Relaxed crystal structures

MoAs (Pnma), relaxed in PBEsol:
{"group": "Pnma", "cell": {"a": 5.966, "b": 3.331, "c": 6.384}, "sites": [["Mo", "4c", 0.0134, 0.25, 0.1842], ["As", "4c", 0.1865, 0.25, 0.5671]]}
